Relaxed structures from a DFT study of the etch step (*O)3SiF + HCl(g) + H2O(g) → (*O)2SiClF + *OH + H2O(g) (HCl breaking the Si-O back bond, with H2O as the proton's relay) on α-cristobalite SiO2(101) with 4.9 single silanols per nm²

They can include metastable forms, forms that only their symmetry keeps from distorting, and reference structures, such as a clean host or a free molecule. Many lattices were held, and may come from another functional. Learned potentials proposed many of the starting structures, and made any amorphous part.

A slab (1 Cl, 1 F, 18 H, 64 O and 32 Si atoms), relaxed in r2SCAN+rVV10 with the first 40 atoms held:
116
Lattice="12.8567 0 0 -2.0524 12.6918 0 0 0 25" pbc="T T F"
H 7.08 2.814 6
H 3.353 5.987 6
H -0.375 9.16 6
H 8.755 12.333 6
H 1.73 0.184 6.474
H 10.859 3.357 6.474
H 7.132 6.53 6.474
H 3.405 9.703 6.474
O 5.86 1.102 7.332
O 2.133 4.275 7.332
O 11.262 7.448 7.332
O 7.535 10.621 7.332
Si 6.589 2.542 7.355
Si 2.862 5.715 7.355
Si -0.866 8.888 7.355
Si 8.264 12.061 7.355
Si 2.254 0.295 7.843
O 9.267 0.518 7.774
Si 11.383 3.467 7.843
O 5.539 3.691 7.774
Si 7.656 6.64 7.843
O 1.812 6.864 7.774
Si 3.929 9.813 7.843
O 10.941 10.037 7.774
O 0 2.816 7.898
O 9.129 5.989 7.898
O 5.402 9.162 7.898
O 1.675 12.335 7.898
Si 5.232 0.017 8.345
O 2.383 1.84 8.29
Si 1.505 3.19 8.345
O 11.512 5.013 8.29
Si 10.634 6.363 8.345
O 7.785 8.186 8.29
Si 6.907 9.536 8.345
O 4.058 11.358 8.29
O 7.806 2.577 8.414
O 4.078 5.75 8.414
O 0.351 8.923 8.414
O 9.481 12.096 8.414
Si 9.109 1.72 8.85
Si 5.379 4.893 8.845
Si 10.778 11.238 8.846
O 10.407 2.68 8.865
O 6.679 5.851 8.867
Si 1.649 8.065 8.852
O 2.954 9.019 8.868
O -0.772 12.189 8.867
O 5.237 0.632 9.842
O 1.551 3.843 9.816
O 10.65 7.014 9.822
O 6.922 10.153 9.838
O 8.947 1.13 10.345
O 5.195 4.294 10.331
O 1.444 7.485 10.346
O 10.553 10.656 10.333
O 0.161 2.114 11.2
Si 4.64 0.4 11.327
Si 0.903 3.551 11.259
O 9.235 5.355 11.262
Si 10.021 6.772 11.286
O 5.484 8.545 11.347
Si 6.316 9.937 11.313
O 1.844 11.653 11.351
O -0.149 4.726 11.607
O 3.619 1.595 11.697
O 9.011 7.97 11.662
O 5.316 11.155 11.668
Si 5.716 4.493 11.847
Si -1.732 10.831 11.835
Si 9.494 1.355 11.856
Si 1.96 7.634 11.872
O -0.271 10.152 11.945
O 3.442 7.007 12.031
O 10.957 0.719 12.076
O 7.185 3.856 12.054
O 9.617 2.928 12.199
O 5.862 6.064 12.218
O -1.565 12.389 12.229
Si 12.508 1.074 12.341
Si 8.72 4.258 12.335
O 2.087 9.184 12.321
O 5.846 0.452 12.406
O 2.059 3.578 12.383
O 11.212 6.762 12.378
Si 4.971 7.398 12.364
O 7.495 9.946 12.413
Si 1.233 10.562 12.375
Si -0.358 5.858 12.748
O 8.456 0.611 12.844
Si 3.394 2.765 12.805
O 4.664 3.771 12.826
O 0.943 6.823 12.833
Si 8.826 9.108 12.81
O 10.113 10.082 12.843
Si 5.13 12.328 12.764
O -0.141 1.759 13.804
O 8.828 4.871 13.846
O 1.328 11.247 13.84
O 5.219 7.838 13.92
H 0.739 1.68 14.2
H 9.711 5.064 14.195
O -0.728 5.157 14.168
F 4.956 11.643 14.176
O 3.083 2.18 14.277
H -0.375 4.275 14.336
O 8.67 8.472 14.286
H 4.805 8.639 14.255
H 7.795 8.165 14.542
H 1.03 10.764 14.614
H 7.35 5.172 14.821
H 3.856 2.061 14.858
H 5.917 5.785 14.876
O 6.513 5.175 15.329
H 6.12 3.682 15.46
Cl 5.965 2.338 15.635

A slab (1 Cl, 1 F, 16 H, 63 O and 32 Si atoms), relaxed in r2SCAN+rVV10 with the first 40 atoms held:
113
Lattice="12.8567 0 0 -2.0524 12.6918 0 0 0 25" pbc="T T F"
H 7.08 2.814 6
H 3.353 5.987 6
H -0.375 9.16 6
H 8.755 12.333 6
H 1.73 0.184 6.474
H 10.859 3.357 6.474
H 7.132 6.53 6.474
H 3.405 9.703 6.474
O 5.86 1.102 7.332
O 2.133 4.275 7.332
O 11.262 7.448 7.332
O 7.535 10.621 7.332
Si 6.589 2.542 7.355
Si 2.862 5.715 7.355
Si -0.866 8.888 7.355
Si 8.264 12.061 7.355
Si 2.254 0.295 7.843
O 9.267 0.518 7.774
Si 11.383 3.467 7.843
O 5.539 3.691 7.774
Si 7.656 6.64 7.843
O 1.812 6.864 7.774
Si 3.929 9.813 7.843
O 10.941 10.037 7.774
O 0 2.816 7.898
O 9.129 5.989 7.898
O 5.402 9.162 7.898
O 1.675 12.335 7.898
Si 5.232 0.017 8.345
O 2.383 1.84 8.29
Si 1.505 3.19 8.345
O 11.512 5.013 8.29
Si 10.634 6.363 8.345
O 7.785 8.186 8.29
Si 6.907 9.536 8.345
O 4.058 11.358 8.29
O 7.806 2.577 8.414
O 4.078 5.75 8.414
O 0.351 8.923 8.414
O 9.481 12.096 8.414
Si 5.38 4.894 8.849
Si 9.106 1.72 8.851
O 10.408 2.672 8.868
O 6.679 5.85 8.862
Si 1.649 8.065 8.854
O 2.952 9.023 8.864
Si 10.779 11.237 8.852
O -0.772 12.191 8.864
O 1.522 3.851 9.814
O 10.652 7.038 9.809
O 6.964 10.15 9.827
O 5.264 0.618 9.852
O 5.204 4.298 10.338
O 10.565 10.67 10.346
O 8.902 1.127 10.353
O 1.448 7.495 10.351
H 5.395 11.985 10.769
O 0.025 2.229 11.226
Si 0.82 3.64 11.245
O 9.078 5.5 11.219
Si 9.94 6.87 11.243
Si 4.564 0.504 11.307
Si 6.228 10.013 11.261
O 5.408 8.625 11.358
O 5.197 11.262 11.378
O 1.727 11.789 11.397
O 3.538 1.738 11.532
O -0.195 4.861 11.544
O 8.971 8.12 11.555
Si 9.402 1.482 11.866
Si 5.662 4.578 11.868
Si 1.91 7.714 11.89
Si 11.046 10.916 11.874
O 9.562 3.072 12.074
O 3.374 7.09 12.136
O -0.346 10.283 12.092
O 10.839 0.826 12.168
O 7.126 3.955 12.161
O 5.782 6.154 12.168
O -1.684 12.492 12.206
Si 8.669 4.396 12.336
O 2.016 9.282 12.265
O 5.696 0.666 12.447
Si 12.402 1.176 12.369
O 1.964 3.667 12.389
O 11.095 6.833 12.379
Si 4.912 7.498 12.418
O 7.379 10.072 12.397
Si 1.192 10.659 12.426
Si 3.314 2.837 12.714
Si -0.44 5.96 12.713
Si 8.7 9.203 12.737
O 4.582 3.834 12.815
O 0.836 6.947 12.832
O 8.324 0.855 12.886
O 9.98 10.191 12.852
Si 6.888 0.509 13.499
O -0.189 1.842 13.832
O 8.942 5.001 13.82
O 5.061 8.023 13.938
O 1.388 11.284 13.913
O 2.983 2.127 14.139
H 9.863 4.983 14.122
O -0.81 5.208 14.112
O 8.357 8.445 14.134
F 4.853 11.768 14.148
H 0.717 1.771 14.169
H 5.942 8.27 14.247
H -0.388 4.359 14.293
H 8.748 7.579 14.296
H 3.683 1.638 14.584
H 1.596 10.68 14.629
Cl 6.495 1.792 15.03

A slab (1 Cl, 1 F, 16 H, 63 O and 32 Si atoms), relaxed in r2SCAN+rVV10 with the first 40 atoms held:
113
Lattice="12.8567 0 0 -2.0524 12.6918 0 0 0 25" pbc="T T F"
H 7.08 2.814 6
H 3.353 5.987 6
H -0.375 9.16 6
H 8.755 12.333 6
H 1.73 0.184 6.474
H 10.859 3.357 6.474
H 7.132 6.53 6.474
H 3.405 9.703 6.474
O 5.86 1.102 7.332
O 2.133 4.275 7.332
O 11.262 7.448 7.332
O 7.535 10.621 7.332
Si 6.589 2.542 7.355
Si 2.862 5.715 7.355
Si -0.866 8.888 7.355
Si 8.264 12.061 7.355
Si 2.254 0.295 7.843
O 9.267 0.518 7.774
Si 11.383 3.467 7.843
O 5.539 3.691 7.774
Si 7.656 6.64 7.843
O 1.812 6.864 7.774
Si 3.929 9.813 7.843
O 10.941 10.037 7.774
O 0 2.816 7.898
O 9.129 5.989 7.898
O 5.402 9.162 7.898
O 1.675 12.335 7.898
Si 5.232 0.017 8.345
O 2.383 1.84 8.29
Si 1.505 3.19 8.345
O 11.512 5.013 8.29
Si 10.634 6.363 8.345
O 7.785 8.186 8.29
Si 6.907 9.536 8.345
O 4.058 11.358 8.29
O 7.806 2.577 8.414
O 4.078 5.75 8.414
O 0.351 8.923 8.414
O 9.481 12.096 8.414
Si 10.779 11.238 8.85
Si 9.107 1.719 8.853
O 10.407 2.677 8.863
Si 5.38 4.892 8.851
O 6.681 5.848 8.864
Si 1.649 8.065 8.851
O 2.953 9.024 8.874
O -0.77 12.19 8.867
O 5.233 0.633 9.843
O 1.528 3.84 9.819
O 10.655 7.019 9.819
O 6.927 10.158 9.829
O 5.195 4.299 10.342
O 1.445 7.484 10.345
O 10.572 10.664 10.343
O 8.93 1.144 10.353
O 0.058 2.178 11.223
O 9.132 5.421 11.229
Si 4.582 0.458 11.305
Si 0.837 3.597 11.251
Si 9.964 6.811 11.258
O 5.56 8.389 11.251
Si 6.223 9.873 11.254
O 1.847 11.683 11.396
O 5.048 10.965 11.511
O 3.48 1.613 11.574
O -0.183 4.807 11.569
O 8.977 8.043 11.584
H 4.165 10.585 11.584
Si 9.43 1.419 11.866
Si 5.681 4.471 11.878
Si 1.941 7.659 11.876
Si 11.068 10.882 11.869
O 10.873 0.759 12.148
O 7.159 3.855 12.102
O 3.411 7.03 12.073
O -0.312 10.251 12.055
O 9.597 3 12.16
O -1.646 12.449 12.235
Si 8.688 4.324 12.341
O 5.791 6.016 12.308
O 2.075 9.229 12.268
O 5.717 0.65 12.436
Si 12.426 1.131 12.37
O 1.989 3.622 12.389
O 11.128 6.793 12.387
Si 4.956 7.393 12.387
O 7.389 10.017 12.368
Si 1.218 10.595 12.427
Si 3.304 2.747 12.73
Si -0.412 5.916 12.73
Si 8.714 9.161 12.734
O 4.62 3.678 12.803
O 0.875 6.898 12.827
O 10.004 10.139 12.835
O 8.364 0.734 12.866
Si 6.913 0.496 13.483
O -0.184 1.813 13.829
O 8.893 4.966 13.823
O 5.049 8.074 13.85
O 1.359 11.185 13.933
O -0.762 5.182 14.141
O 8.363 8.44 14.149
H 0.714 1.733 14.183
O 2.954 2.08 14.172
H 9.796 4.926 14.171
H 5.925 8.294 14.192
F 4.788 11.777 14.185
H -0.368 4.315 14.302
H 8.75 7.577 14.329
H 1.918 10.702 14.547
H 3.643 1.593 14.634
Cl 6.585 1.842 14.975

A slab (1 Cl, 1 F, 16 H, 63 O and 32 Si atoms), relaxed in r2SCAN+rVV10 with the first 40 atoms held:
113
Lattice="12.8567 0 0 -2.0524 12.6918 0 0 0 25" pbc="T T F"
H 7.08 2.814 6
H 3.353 5.987 6
H -0.375 9.16 6
H 8.755 12.333 6
H 1.73 0.184 6.474
H 10.859 3.357 6.474
H 7.132 6.53 6.474
H 3.405 9.703 6.474
O 5.86 1.102 7.332
O 2.133 4.275 7.332
O 11.262 7.448 7.332
O 7.535 10.621 7.332
Si 6.589 2.542 7.355
Si 2.862 5.715 7.355
Si -0.866 8.888 7.355
Si 8.264 12.061 7.355
Si 2.254 0.295 7.843
O 9.267 0.518 7.774
Si 11.383 3.467 7.843
O 5.539 3.691 7.774
Si 7.656 6.64 7.843
O 1.812 6.864 7.774
Si 3.929 9.813 7.843
O 10.941 10.037 7.774
O 0 2.816 7.898
O 9.129 5.989 7.898
O 5.402 9.162 7.898
O 1.675 12.335 7.898
Si 5.232 0.017 8.345
O 2.383 1.84 8.29
Si 1.505 3.19 8.345
O 11.512 5.013 8.29
Si 10.634 6.363 8.345
O 7.785 8.186 8.29
Si 6.907 9.536 8.345
O 4.058 11.358 8.29
O 7.806 2.577 8.414
O 4.078 5.75 8.414
O 0.351 8.923 8.414
O 9.481 12.096 8.414
Si 9.105 1.718 8.85
Si 5.381 4.893 8.85
Si 10.776 11.239 8.849
O 10.408 2.674 8.864
O 6.682 5.847 8.865
Si 1.65 8.067 8.856
O 2.956 9.018 8.868
O -0.771 12.188 8.868
O 5.267 0.634 9.839
O 1.537 3.807 9.838
O 10.665 7.015 9.819
O 6.914 10.169 9.827
O 8.912 1.14 10.346
O 5.199 4.301 10.343
O 10.533 10.677 10.341
O 1.446 7.515 10.362
O 0.063 2.124 11.229
O 9.167 5.382 11.215
O 5.633 8.322 11.233
Si 4.597 0.398 11.278
Si 0.858 3.535 11.273
Si 9.989 6.778 11.259
Si 6.243 9.829 11.254
O 1.84 11.639 11.329
O 3.486 1.552 11.539
O 5.037 10.885 11.52
O -0.149 4.747 11.612
O 8.988 7.991 11.603
Si 9.426 1.396 11.855
Si 5.694 4.445 11.878
Si 1.946 7.676 11.897
Si 11.059 10.846 11.86
O -0.323 10.202 11.977
O 10.859 0.703 12.108
O 7.178 3.837 12.089
O 3.426 7.057 12.061
H 4.348 10.544 12.102
O 9.618 2.97 12.167
Si 8.71 4.298 12.334
O -1.646 12.406 12.282
O 5.707 0.575 12.44
Si 12.404 1.081 12.365
O 2.002 3.505 12.426
O 5.776 5.976 12.357
O 11.158 6.755 12.379
Si 4.977 7.377 12.382
O 2.045 9.23 12.35
O 7.41 9.972 12.368
Si 1.187 10.599 12.4
Si 3.35 2.66 12.716
Si -0.384 5.885 12.745
Si 8.727 9.113 12.747
O 4.644 3.617 12.791
O 0.903 6.86 12.832
O 10.018 10.091 12.84
O 8.356 0.733 12.864
Si 6.913 0.456 13.48
O -0.265 1.781 13.829
O 8.909 4.948 13.813
O 5.074 8.103 13.823
O 1.288 11.219 13.892
H 1.039 12.14 14.028
O 3.145 1.89 14.146
H 9.812 4.918 14.161
O -0.752 5.173 14.164
H 5.95 8.298 14.18
O 8.377 8.402 14.166
F 4.838 11.73 14.165
H 0.577 1.63 14.272
H -0.373 4.302 14.33
H 8.746 7.529 14.34
H 3.9 1.927 14.747
Cl 6.561 1.789 14.983

A slab (1 Cl, 1 F, 16 H, 63 O and 32 Si atoms), relaxed in r2SCAN+rVV10 with the first 40 atoms held:
113
Lattice="12.8567 0 0 -2.0524 12.6918 0 0 0 25" pbc="T T F"
H 7.08 2.814 6
H 3.353 5.987 6
H -0.375 9.16 6
H 8.755 12.333 6
H 1.73 0.184 6.474
H 10.859 3.357 6.474
H 7.132 6.53 6.474
H 3.405 9.703 6.474
O 5.86 1.102 7.332
O 2.133 4.275 7.332
O 11.262 7.448 7.332
O 7.535 10.621 7.332
Si 6.589 2.542 7.355
Si 2.862 5.715 7.355
Si -0.866 8.888 7.355
Si 8.264 12.061 7.355
Si 2.254 0.295 7.843
O 9.267 0.518 7.774
Si 11.383 3.467 7.843
O 5.539 3.691 7.774
Si 7.656 6.64 7.843
O 1.812 6.864 7.774
Si 3.929 9.813 7.843
O 10.941 10.037 7.774
O 0 2.816 7.898
O 9.129 5.989 7.898
O 5.402 9.162 7.898
O 1.675 12.335 7.898
Si 5.232 0.017 8.345
O 2.383 1.84 8.29
Si 1.505 3.19 8.345
O 11.512 5.013 8.29
Si 10.634 6.363 8.345
O 7.785 8.186 8.29
Si 6.907 9.536 8.345
O 4.058 11.358 8.29
O 7.806 2.577 8.414
O 4.078 5.75 8.414
O 0.351 8.923 8.414
O 9.481 12.096 8.414
Si 5.38 4.892 8.849
Si 10.78 11.241 8.845
Si 9.098 1.714 8.857
O 10.41 2.663 8.868
O 6.681 5.851 8.866
Si 1.648 8.068 8.854
O 2.956 9.019 8.868
O -0.771 12.193 8.869
O 5.262 0.684 9.801
O 1.583 3.802 9.837
O 10.719 6.983 9.83
O 6.853 10.191 9.836
O 8.874 1.121 10.348
O 5.207 4.306 10.344
O 10.567 10.674 10.34
O 1.436 7.52 10.359
O 9.417 5.183 11.213
Si 4.725 0.485 11.295
O 0.261 2.05 11.269
Si 0.974 3.5 11.294
Si 10.143 6.625 11.29
O 5.716 8.401 11.346
Si 6.493 9.815 11.364
O 2.173 11.653 11.478
O 3.496 1.51 11.599
O -0.087 4.655 11.648
O 9.079 7.749 11.709
O -0.08 10.288 11.728
O 10.981 0.604 11.838
Si 9.51 1.274 11.826
Si -1.61 10.783 11.804
Si 5.769 4.441 11.857
O 3.514 7.023 11.907
Si 2.021 7.636 11.864
O 7.256 3.835 11.998
O 5.547 10.907 12.136
O 5.975 0.935 12.214
O 7.837 9.87 12.244
Si 12.475 0.993 12.306
O 9.649 2.816 12.261
Si 8.794 4.186 12.334
O 5.861 5.979 12.335
O 2.127 3.56 12.435
O 11.321 6.675 12.396
Si 5.024 7.352 12.375
O 2.148 9.165 12.391
Si 1.368 10.583 12.392
O -1.588 12.312 12.351
Si 3.439 2.665 12.735
O 4.738 3.623 12.801
Si -0.237 5.801 12.785
O 1.055 6.772 12.833
Si 9.052 8.956 12.786
O 10.403 9.841 12.805
O 8.623 0.52 12.95
H 5.848 0.968 13.167
Si 5.864 11.854 13.407
O 12.514 1.747 13.758
O 8.88 4.853 13.81
O 5.129 7.904 13.9
O 1.27 11.103 13.922
O 3.333 1.837 14.14
H 1.113 12.041 14.081
O -0.524 5.097 14.223
H 9.753 5.051 14.168
H 4.564 8.635 14.166
F 4.501 12.124 14.18
H -0.324 4.154 14.274
O 8.859 8.416 14.295
H 12.304 1.217 14.532
H 8.104 7.846 14.471
Cl 6.963 11.018 14.896
H 3.428 2.322 14.963
